Relaxed structures from a DFT study of N on S's site beside N on S's site across the layer in free-standing monolayer 2H-MoS2

They can include metastable forms and reference structures, such as a clean host or a free molecule. Learned potentials proposed many of the starting structures, and made any amorphous part.

A slab (Mo36N2S70), relaxed in rev-vdW-DF2:
108
Lattice="19.0201 0 0 -9.5101 16.4719 0 0 0 19" pbc="T T F"
S 3.16 1.845 7.914
S 6.34 1.831 7.928
S 9.51 1.829 7.934
S 12.681 1.831 7.929
S 15.86 1.845 7.914
S -1.593 4.559 7.914
S 1.593 4.559 7.913
S 4.759 4.578 7.938
S 7.926 4.575 7.931
S 11.094 4.575 7.932
S 14.261 4.578 7.938
S -3.171 7.319 7.928
S 0 7.3 7.939
S 3.171 7.32 7.928
S 6.34 7.322 7.931
S 9.51 7.321 7.934
S 12.68 7.322 7.932
S -4.755 10.066 7.934
S -1.585 10.061 7.933
S 1.585 10.061 7.933
S 4.755 10.066 7.934
S 7.924 10.065 7.932
S 11.096 10.065 7.932
S -6.341 12.811 7.928
S -3.174 12.814 7.933
S 0 12.811 7.935
S 3.174 12.814 7.933
S 6.341 12.811 7.929
S 9.51 12.806 7.938
S -7.944 15.558 7.914
S -4.773 15.567 7.939
S -1.589 15.558 7.933
S 1.59 15.558 7.933
S 4.773 15.567 7.94
S 7.943 15.558 7.914
N 0 1.83 8.732
Mo 3.139 0.017 9.5
Mo 6.335 0.006 9.5
Mo 9.51 -0.001 9.5
Mo 12.686 0.006 9.5
Mo 15.881 0.017 9.5
Mo 4.758 2.74 9.5
Mo 7.923 2.745 9.5
Mo 11.097 2.745 9.5
Mo 14.262 2.74 9.5
Mo 1.634 2.773 9.5
Mo 17.386 2.773 9.5
Mo -3.167 5.495 9.5
Mo 0 5.455 9.5
Mo 3.167 5.495 9.5
Mo 6.345 5.493 9.5
Mo 9.51 5.489 9.5
Mo 12.675 5.493 9.5
Mo -4.754 8.234 9.5
Mo -1.588 8.227 9.5
Mo 1.588 8.227 9.5
Mo 4.754 8.234 9.5
Mo 7.924 8.236 9.5
Mo 11.096 8.236 9.5
Mo -6.341 10.983 9.5
Mo -3.17 10.981 9.5
Mo 0 10.977 9.5
Mo 3.17 10.981 9.5
Mo 6.341 10.983 9.5
Mo 9.51 10.976 9.5
Mo -7.919 13.726 9.5
Mo -4.764 13.728 9.5
Mo -1.588 13.728 9.5
Mo 1.588 13.728 9.5
Mo 4.764 13.728 9.5
Mo 7.919 13.726 9.5
Mo 9.51 16.416 9.5
N 0 1.831 10.268
S 3.16 1.845 11.086
S 6.34 1.831 11.072
S 9.51 1.829 11.067
S 12.681 1.831 11.072
S 15.86 1.845 11.087
S -1.593 4.559 11.087
S 1.593 4.559 11.086
S 4.759 4.578 11.062
S 7.926 4.575 11.069
S 11.094 4.575 11.069
S 14.261 4.578 11.063
S -3.171 7.32 11.072
S 0 7.3 11.061
S 3.171 7.319 11.072
S 6.34 7.322 11.069
S 9.51 7.321 11.067
S 12.68 7.322 11.069
S -4.755 10.066 11.067
S -1.585 10.061 11.067
S 1.584 10.061 11.067
S 4.754 10.066 11.067
S 7.924 10.065 11.069
S 11.096 10.065 11.069
S -6.341 12.811 11.072
S -3.174 12.814 11.067
S 0 12.811 11.066
S 3.174 12.814 11.067
S 6.341 12.811 11.072
S 9.51 12.806 11.063
S -7.943 15.558 11.087
S -4.773 15.567 11.061
S -1.589 15.558 11.067
S 1.589 15.558 11.067
S 4.773 15.567 11.061
S 7.943 15.558 11.087

A slab (Mo36N2S70, charge -1, net moment 1 μB), relaxed in rev-vdW-DF2:
108
Lattice="19.0201 0 0 -9.5101 16.4719 0 0 0 19" pbc="T T F"
S 3.119 1.838 7.929
S 6.322 1.831 7.932
S 9.51 1.83 7.935
S 12.699 1.831 7.933
S 15.902 1.838 7.93
S -1.566 4.527 7.93
S 1.566 4.527 7.929
S 4.744 4.569 7.933
S 7.921 4.573 7.933
S 11.099 4.573 7.933
S 14.276 4.569 7.935
S -3.162 7.304 7.933
S 0 7.303 7.932
S 3.162 7.305 7.932
S 6.336 7.319 7.933
S 9.51 7.321 7.934
S 12.685 7.319 7.933
S -4.755 10.066 7.935
S -1.585 10.06 7.934
S 1.585 10.06 7.934
S 4.755 10.066 7.934
S 7.924 10.071 7.933
S 11.095 10.071 7.933
S -6.35 12.827 7.933
S -3.175 12.814 7.934
S 0 12.811 7.933
S 3.175 12.815 7.934
S 6.35 12.827 7.933
S 9.51 12.824 7.934
S -7.958 15.598 7.93
S -4.77 15.566 7.932
S -1.59 15.559 7.933
S 1.59 15.559 7.934
S 4.771 15.566 7.933
S 7.957 15.598 7.93
N 0 1.83 8.395
Mo 3.151 0.011 9.499
Mo 6.33 0.002 9.499
Mo 9.51 0 9.499
Mo 12.69 0.002 9.5
Mo 15.869 0.011 9.501
Mo 0 0.11 9.501
Mo -1.49 2.69 9.501
Mo 1.49 2.691 9.499
Mo 4.732 2.744 9.499
Mo 7.917 2.742 9.499
Mo 11.104 2.742 9.5
Mo 14.288 2.744 9.5
Mo -3.157 5.471 9.5
Mo 0 5.469 9.5
Mo 3.157 5.471 9.499
Mo 6.334 5.487 9.499
Mo 9.51 5.488 9.499
Mo 12.686 5.487 9.5
Mo -4.748 8.23 9.5
Mo -1.582 8.226 9.5
Mo 1.582 8.225 9.499
Mo 4.748 8.23 9.499
Mo 7.922 8.237 9.499
Mo 11.098 8.238 9.5
Mo -6.341 10.99 9.5
Mo -3.17 10.981 9.499
Mo 0 10.979 9.499
Mo 3.17 10.981 9.499
Mo 6.341 10.99 9.5
Mo 9.51 10.988 9.5
Mo -7.935 13.747 9.5
Mo -4.762 13.734 9.499
Mo -1.587 13.728 9.499
Mo 1.587 13.728 9.499
Mo 4.762 13.734 9.5
Mo 7.935 13.747 9.5
N 0 1.831 10.605
S 3.119 1.838 11.07
S 6.322 1.831 11.066
S 9.51 1.83 11.064
S 12.698 1.831 11.067
S 15.901 1.838 11.071
S -1.566 4.527 11.071
S 1.566 4.527 11.07
S 4.744 4.569 11.064
S 7.921 4.573 11.065
S 11.099 4.573 11.066
S 14.276 4.569 11.066
S -3.162 7.305 11.067
S 0 7.303 11.067
S 3.162 7.304 11.066
S 6.335 7.319 11.065
S 9.51 7.321 11.065
S 12.685 7.319 11.066
S -4.755 10.066 11.064
S -1.585 10.061 11.065
S 1.585 10.06 11.065
S 4.755 10.066 11.064
S 7.924 10.071 11.066
S 11.096 10.071 11.066
S -6.35 12.827 11.067
S -3.175 12.815 11.065
S 0 12.811 11.065
S 3.175 12.814 11.065
S 6.35 12.827 11.067
S 9.51 12.824 11.065
S -7.957 15.597 11.071
S -4.77 15.566 11.066
S -1.59 15.559 11.065
S 1.59 15.559 11.065
S 4.77 15.566 11.067
S 7.957 15.597 11.071

A slab (Mo36N2S70, charge -2), relaxed in rev-vdW-DF2:
108
Lattice="19.0201 0 0 -9.5101 16.4719 0 0 0 19" pbc="T T F"
S 3.102 1.832 7.934
S 6.316 1.829 7.934
S 9.51 1.828 7.935
S 12.704 1.829 7.935
S 15.918 1.832 7.934
S -1.553 4.515 7.934
S 1.553 4.515 7.934
S 4.736 4.564 7.934
S 7.918 4.57 7.935
S 11.102 4.571 7.935
S 14.284 4.564 7.934
S -3.157 7.3 7.935
S 0 7.304 7.932
S 3.157 7.3 7.935
S 6.333 7.317 7.935
S 9.51 7.321 7.936
S 12.688 7.317 7.935
S -4.754 10.066 7.936
S -1.584 10.061 7.934
S 1.584 10.061 7.934
S 4.754 10.067 7.935
S 7.924 10.074 7.935
S 11.096 10.074 7.935
S -6.352 12.832 7.935
S -3.174 12.814 7.934
S 0 12.811 7.933
S 3.174 12.814 7.934
S 6.352 12.833 7.935
S 9.51 12.833 7.934
S -7.962 15.614 7.935
S -4.77 15.565 7.932
S -1.59 15.558 7.934
S 1.59 15.558 7.934
S 4.77 15.565 7.932
S 7.962 15.614 7.935
N -0.001 1.83 8.284
Mo 3.154 0.009 9.5
Mo 6.33 -0.001 9.5
Mo 12.69 -0.001 9.5
Mo 15.866 0.009 9.5
Mo 0 0.191 9.501
Mo 1.42 2.65 9.499
Mo -1.421 2.65 9.501
Mo 4.724 2.743 9.5
Mo 7.915 2.739 9.5
Mo 11.105 2.739 9.5
Mo 14.297 2.743 9.5
Mo -3.152 5.464 9.5
Mo 0 5.472 9.5
Mo 3.153 5.464 9.5
Mo 6.329 5.484 9.5
Mo 9.51 5.486 9.5
Mo 12.691 5.484 9.5
Mo -4.745 8.23 9.5
Mo -1.579 8.227 9.5
Mo 1.579 8.227 9.5
Mo 4.745 8.23 9.5
Mo 7.921 8.238 9.5
Mo 11.099 8.238 9.5
Mo -6.34 10.993 9.5
Mo -3.168 10.982 9.5
Mo 0 10.98 9.5
Mo 3.168 10.982 9.5
Mo 6.34 10.993 9.5
Mo 9.51 10.994 9.5
Mo -4.759 13.736 9.5
Mo -1.586 13.727 9.5
Mo 1.586 13.727 9.5
Mo 4.759 13.736 9.5
Mo -7.939 13.754 9.5
Mo 7.939 13.754 9.5
Mo 0 16.47 9.5
N 0 1.831 10.716
S 3.102 1.833 11.065
S 6.316 1.829 11.065
S 9.51 1.828 11.064
S 12.704 1.829 11.065
S 15.917 1.832 11.067
S -1.553 4.515 11.066
S 1.553 4.515 11.066
S 4.736 4.564 11.065
S 7.918 4.57 11.064
S 11.102 4.57 11.065
S 14.284 4.564 11.066
S -3.157 7.3 11.065
S 0 7.304 11.068
S 3.157 7.3 11.065
S 6.332 7.317 11.064
S 9.51 7.321 11.064
S 12.688 7.317 11.065
S -4.754 10.066 11.065
S -1.584 10.061 11.066
S 1.584 10.061 11.065
S 4.754 10.067 11.064
S 7.924 10.074 11.065
S 11.096 10.074 11.065
S -6.352 12.832 11.065
S -3.173 12.814 11.066
S 0 12.811 11.066
S 3.173 12.814 11.065
S 6.352 12.832 11.065
S 9.51 12.833 11.066
S -7.961 15.614 11.067
S -4.769 15.565 11.068
S -1.59 15.558 11.065
S 1.589 15.558 11.065
S 4.769 15.565 11.068
S 7.961 15.613 11.067
